Relaxed structures from a DFT study of these cases:
- bulk polar (Pca21) ZrO2; stress-free
- bulk bcc Mo; stress-free
- a shorted capacitor of polar (Pca21) ZrO2 (001) between Mo(110) electrodes; 4 cation planes thick, bcc Mo strained to fit the film, abrupt single-domain model

They can include metastable forms, forms that only their symmetry keeps from distorting, and reference structures, such as a clean host or a free molecule. Many lattices were held, and may come from another functional. Learned potentials proposed many of the starting structures, and made any amorphous part.

A periodic stack of film and electrode (55 Mo, 48 O and 24 Zr atoms), relaxed in r2SCAN+rVV10 with its third lattice vector free:
127
Lattice="5.2694 0 0 0 15.1772 0 0.5007 -2.1822 21.5839" pbc="T T T"
Zr 2.424 12.783 0.008
O 0.91 1.546 0.533
O 3.436 6.077 0.539
O 3.383 11.102 0.705
O 0.908 6.631 0.824
O 0.747 11.732 0.756
O 1.476 3.95 0.979
O 4.107 3.668 1.093
O 3.727 1.112 1.156
O 4.016 8.647 1.172
O 1.388 9.143 1.195
O 4.011 13.708 1.264
O 1.393 14.189 1.291
Zr 5.287 2.445 2.335
Zr 2.725 5.115 2.284
Zr 0.172 7.731 2.508
Zr 2.802 10.052 2.513
Zr 0.167 12.699 2.546
Zr 2.82 -0.182 2.604
O 4.561 5.978 3.019
O 1.726 1.509 3.089
O 1.941 6.72 3.188
O 4.594 10.99 3.19
O 1.982 11.799 3.178
O 3.766 3.698 3.521
O 1.123 3.896 3.547
O 4.265 1.149 3.831
O 3.849 8.629 3.77
O 1.232 9.084 3.789
O 3.93 13.724 3.851
O 1.261 14.105 3.894
Zr 2.457 2.675 4.7
Zr 5.031 4.974 4.862
Zr 2.388 7.659 5.059
Zr 5.032 9.961 5.095
Zr 2.413 12.595 5.115
Zr 5.138 -0.216 5.221
O 3.246 5.862 5.512
O 0.582 6.681 5.492
O 3.202 10.842 5.606
O 0.603 11.713 5.665
O 1.333 1.304 5.782
O 1.331 3.904 6.045
O 3.985 3.479 6.182
O 3.916 8.512 6.375
O 1.224 9.003 6.392
O 3.901 13.6 6.35
O 1.344 13.945 6.559
O 4.23 0.923 6.753
Zr 0.306 2.461 7.235
Zr 2.756 4.931 7.405
Zr 5.36 7.51 7.552
Zr 2.822 -0.246 7.683
Zr 2.755 9.75 7.659
Zr 5.313 12.631 7.677
O 2.004 6.773 7.831
O 4.649 5.629 7.911
O 4.119 11.105 8.073
O 1.458 11.258 8.443
O 1.579 1.192 8.484
O 1.342 3.781 8.576
Mo 4.724 5.68 10.017
Mo 2.025 7.162 9.955
Mo 0.682 0.049 10.094
Mo 1.424 9.816 10.131
Mo 3.055 1.587 10.17
Mo 5.323 2.936 10.228
Mo 4.343 8.442 10.156
Mo 4.016 11.196 10.179
Mo 1.309 12.606 10.153
Mo 3.699 13.944 10.172
Mo 2.46 4.333 10.276
Mo 0.597 7.725 12.226
Mo 2.066 -0.503 12.287
Mo 4.475 0.849 12.269
Mo 1.569 2.221 12.299
Mo 3.966 3.624 12.295
Mo 1.056 5.037 12.256
Mo 3.461 6.392 12.267
Mo 2.977 9.124 12.262
Mo 5.413 10.521 12.267
Mo 2.544 11.892 12.279
Mo 4.966 13.265 12.308
Mo 5.417 2.925 14.447
Mo 2.041 7.076 14.421
Mo 4.446 8.448 14.437
Mo 1.563 9.804 14.429
Mo 3.97 11.198 14.45
Mo 1.109 12.589 14.445
Mo 3.49 -1.222 14.473
Mo 0.612 0.145 14.463
Mo 3.027 1.538 14.459
Mo 2.506 4.328 14.467
Mo 4.891 5.694 14.456
Mo 1.547 2.188 16.605
Mo 3.936 3.587 16.633
Mo 1.1 5.046 16.645
Mo 3.476 6.402 16.642
Mo 2.99 9.117 16.599
Mo 5.428 10.514 16.601
Mo 2.542 11.863 16.609
Mo 2.043 -0.527 16.66
Mo 4.438 0.798 16.675
Mo 0.585 7.752 16.664
Mo 4.91 13.271 16.655
Mo 2.625 4.274 18.624
Mo 1.193 12.592 18.643
Mo 5.455 2.924 18.673
Mo 4.394 8.528 18.717
Mo 3.935 11.097 18.669
Mo 2.937 1.416 18.803
Mo 2.025 7.245 18.844
Mo 3.536 -1.329 18.919
Mo 5.707 0.009 18.922
Mo 4.895 5.582 18.858
Mo 1.489 9.793 18.85
O 1.876 2.904 20.01
O 4.684 1.582 20.127
O 3.889 7.095 20.195
O 1.13 6.231 20.418
O 1.23 11.348 20.369
O 3.772 12.26 20.466
Zr 2.95 5.584 21.499
Zr 5.58 12.875 21.483
Zr 3.157 0.32 21.581
Zr 5.687 2.894 21.577
Zr 5.575 7.915 21.559
